Relaxed structures from a DFT study of atomic Cl adsorbed on a free monolayer of WS2

They can include metastable forms and reference structures, such as a clean host or a free molecule. Learned potentials proposed many of the starting structures, and made any amorphous part.

A slab (ClS32W16, net moment 1 μB), relaxed in r2SCAN+rVV10 with the first atom held:
49
Lattice="12.6823 0 0 -6.3411 10.9832 0 0 0 20" pbc="T T F"
S 1.585 0.915 5
S 4.755 0.918 4.997
S 7.927 0.918 4.996
S 11.097 0.915 5
S 0 3.661 5
S 3.171 3.661 5
S 6.341 3.661 5
S 9.511 3.661 5
S -1.588 6.404 4.996
S 1.588 6.404 4.996
S 4.756 6.406 5
S 7.926 6.406 5
S -3.174 9.151 4.996
S 0 9.152 4.989
S 3.173 9.151 4.996
S 6.341 9.151 5
W 0 1.83 6.562
W 3.171 1.832 6.562
W 6.341 1.83 6.562
W 9.511 1.832 6.562
W -1.587 4.576 6.562
W 1.587 4.576 6.562
W 4.756 4.576 6.562
W 7.926 4.576 6.562
W -3.171 7.322 6.562
W 0 7.314 6.557
W 3.17 7.322 6.562
W 6.341 7.322 6.562
W -4.757 10.066 6.562
W -1.592 10.071 6.557
W 1.591 10.071 6.557
W 4.756 10.066 6.562
S 1.585 0.915 8.124
S 4.755 0.917 8.125
S 7.927 0.917 8.125
S 11.096 0.915 8.124
S 0 3.661 8.124
S 3.171 3.661 8.125
S 6.341 3.66 8.125
S 9.511 3.661 8.125
S -1.587 6.405 8.125
S 1.586 6.405 8.125
S 4.755 6.407 8.125
S 7.926 6.407 8.125
S -3.173 9.152 8.125
S 0 9.152 8.071
S 3.172 9.152 8.125
S 6.341 9.152 8.125
Cl 0.016 9.128 10.53
